Relaxed structures from a DFT study of a free-standing (110) film of 8 cation layers cut from monoclinic (P21/c) Hf0.5Zr0.5O2; Hf and Zr in alternate planes, with 2 × (O replaced by 2 F) on each face per 38 Å² cell

They can include metastable forms, forms that only their symmetry keeps from distorting, and reference structures, such as a clean host or a free molecule. Many lattices were held, and may come from another functional. Learned potentials proposed many of the starting structures, and made any amorphous part.

A film (8 F, 8 Hf, 28 O and 8 Zr atoms), relaxed in r2SCAN+rVV10:
52
Lattice="5.2694 0 0 -0.8172 7.2492 0 0 0 30.1" pbc="T T F"
F 4.717 0.082 6.984
F 4.115 4.153 6.995
F 3.175 2.034 8.495
F 1.889 6.539 8.632
O 0.459 2.018 8.743
Hf 4.577 0.329 8.845
Zr 4.662 3.784 8.773
O 4.589 5.796 9.297
O 1.209 4.154 9.811
Zr 1.91 2.236 10.257
Hf 1.063 6.066 10.496
O 3.717 3.387 10.562
O 0.685 0.538 10.729
O 3.293 0.498 10.668
O -0.268 5.497 12.137
O 2.358 5.589 12.096
O 1.852 2.752 12.238
Zr 4.573 0.064 12.338
Hf 3.673 3.867 12.545
O 4.508 2.034 12.918
O 1.11 0.344 13.523
Zr 1.114 5.749 13.899
Hf 1.037 2.309 14.075
O 2.935 6.879 14.201
O 2.457 4.003 14.334
O -0.183 4.078 14.276
O 2.342 1.842 15.714
O 4.98 1.778 15.763
O 1.071 6.235 15.884
Zr 3.755 3.569 15.983
Hf 3.676 0.126 16.169
O 3.713 5.544 16.537
O 0.323 3.857 17.131
Zr 1.117 2.007 17.509
Hf 0.217 5.809 17.728
O 2.981 3.101 17.846
O 5.064 0.358 17.903
O 2.439 0.255 17.96
O 4.109 5.319 19.314
O 1.5 5.339 19.388
O 1.094 2.492 19.501
Zr 2.91 7.048 19.567
Hf 2.872 3.645 19.801
O 3.593 1.725 20.263
O 0.255 0.096 20.745
Hf 0.12 2.101 21.257
O 4.326 3.855 21.309
Zr 0.211 5.548 21.255
F 2.153 6.513 21.461
F 1.623 3.767 21.565
F 0.556 1.714 23.06
F 0.086 5.788 23.116

A film (8 F, 8 Hf, 28 O and 8 Zr atoms), relaxed in r2SCAN+rVV10:
52
Lattice="5.2694 0 0 -0.8172 7.2492 0 0 0 30.1" pbc="T T F"
F 4.707 0.046 7.012
F 4.055 4.126 7.037
F 3.153 1.998 8.525
F 1.87 6.507 8.657
O 0.436 1.988 8.77
Zr 4.637 3.753 8.803
Hf 4.558 0.297 8.871
O 4.568 5.764 9.327
O 1.19 4.122 9.836
Zr 1.889 2.206 10.285
Hf 1.045 6.034 10.521
O 3.697 3.354 10.591
O 3.273 0.465 10.694
O 0.666 0.507 10.755
O 2.337 5.553 12.121
O -0.289 5.463 12.162
O 1.831 2.72 12.266
Zr 4.555 0.03 12.36
Hf 3.652 3.832 12.578
O 4.487 1.999 12.945
O 1.091 0.309 13.55
Zr 1.09 5.71 13.92
Hf 1.014 2.276 14.103
O 2.919 6.836 14.221
O -0.205 4.047 14.305
O 2.433 3.971 14.364
O 2.327 1.806 15.734
O 4.96 1.75 15.792
O 1.055 6.197 15.909
Zr 3.723 3.536 16.028
Hf 3.668 0.096 16.176
O 3.69 5.519 16.581
O 0.272 3.823 17.186
Zr 1.113 1.995 17.537
Hf 0.205 5.78 17.746
O 5.069 0.317 17.931
O 2.922 3.124 17.867
O 2.44 0.233 17.964
O 1.516 5.343 19.358
O 1.138 2.344 19.524
O 4.143 5.339 19.457
Zr 2.889 7.041 19.531
Hf 2.83 3.604 19.904
O 3.724 1.711 20.223
F 0.4 0.121 20.748
Zr 0.304 5.364 21.302
Hf 0.172 2.209 21.352
O 4.247 3.821 21.448
F 2.185 6.58 21.432
O 1.542 3.765 21.529
F 0.403 1.495 23.088
F 0.001 5.951 23.061

A film (8 F, 8 Hf, 28 O and 8 Zr atoms), relaxed in r2SCAN+rVV10:
52
Lattice="5.2694 0 0 -0.8172 7.2492 0 0 0 30.4" pbc="T T F"
F -0.33 4.114 7.017
F 3.876 7.228 7.246
Zr 4.76 3.69 8.835
O 0.594 1.93 8.905
O 3.351 2.148 8.922
F 1.842 6.517 8.901
Hf 4.551 0.352 9.086
O 4.534 5.689 9.536
O 1.195 4.061 10.108
Zr 1.961 2.142 10.418
Hf 1.007 5.984 10.725
O 0.655 0.495 10.943
F 3.819 3.474 10.922
O 3.266 0.422 10.966
O -0.293 5.483 12.424
O 2.335 5.531 12.374
O 1.966 2.69 12.506
Zr 4.557 0.043 12.575
Hf 3.664 3.882 12.941
O 4.565 2.047 13.129
O 1.098 0.323 13.792
Zr 1.106 5.755 14.16
Hf 1.06 2.288 14.3
O 2.926 6.881 14.452
O 2.457 3.998 14.642
O -0.178 4.061 14.564
O 2.352 1.824 15.98
O 4.99 1.759 16.029
O 1.084 6.215 16.156
Zr 3.769 3.541 16.286
Hf 3.686 0.109 16.431
O 3.729 5.529 16.8
O 0.327 3.835 17.417
Zr 1.125 1.982 17.772
Hf 0.226 5.795 17.997
O 2.986 3.079 18.125
O 2.45 0.238 18.227
O 5.073 0.34 18.173
O 4.114 5.299 19.584
O 1.507 5.322 19.658
O 1.102 2.469 19.771
Zr 2.917 7.03 19.836
Hf 2.876 3.627 20.08
O 3.599 1.706 20.535
O 0.261 0.076 21.012
Hf 0.127 2.08 21.524
Zr 0.216 5.529 21.523
O 4.332 3.835 21.582
F 2.159 6.492 21.73
F 1.629 3.751 21.837
F 0.575 1.691 23.324
F 0.084 5.771 23.383
